Relaxed point defects in ZrPtIn (F-43m)

Each is one defect in a periodic cell, named by the atoms that it adds and removes. Nearby atoms may have rearranged, and its site needn't be the most stable one. Unless it was free, the lattice is the bulk crystal's, which may come from another functional.

One In vacancy (In15Pt16Zr16, net moment 9.6 μB), relaxed in r2SCAN:
47
Lattice="-6.4114 6.4114 -6.4114 6.4114 6.4114 -6.4114 6.4114 -6.4114 -6.4114" pbc="T T T"
In 3.199 3.199 -12.899
Zr 6.424 3.219 -12.838
Zr 3.219 6.424 -12.838
Pt 1.577 1.577 -11.272
Pt 4.8 4.8 -11.256
Pt 8.006 1.638 -11.212
Pt 1.638 8.006 -11.212
In 3.199 -0.05 -9.651
In 9.652 0.078 -9.652
Zr 3.132 3.132 -9.719
In -0.05 3.199 -9.651
In 0.078 9.651 -9.652
Zr 0.013 0.013 -9.586
Zr 6.426 0.013 -9.631
In 6.361 3.239 -9.611
Zr 0.013 6.426 -9.631
In 3.239 6.361 -9.611
Pt 8.05 -1.568 -8.05
Pt -1.568 8.05 -8.05
Pt 1.638 -1.611 -8.006
Pt -1.611 1.638 -8.006
Pt 4.8 1.594 -8.05
Pt 1.594 4.8 -8.05
In 3.24 3.24 -6.49
In 3.239 -3.212 -6.361
Zr 6.424 -3.146 -6.424
In 0.014 0.014 -6.425
Zr 3.219 0.015 -6.425
In 6.425 0.013 -6.425
In -3.212 3.239 -6.361
Zr 0.015 3.219 -6.425
Zr 6.425 3.175 -6.425
Zr -3.146 6.424 -6.424
In 0.014 6.425 -6.425
Zr 3.175 6.425 -6.425
Pt 4.863 4.863 -4.863
Pt 4.8 -1.567 -4.801
Pt 1.638 1.638 -4.844
Pt -1.567 4.8 -4.801
Zr 0.013 0.013 -3.265
Zr 3.308 3.308 -3.308
In 3.199 0.076 -3.199
In 0.076 3.199 -3.199
Zr 3.132 -3.104 -3.132
Zr -3.104 3.132 -3.132
Pt 1.577 -1.551 -1.578
Pt -1.551 1.577 -1.578
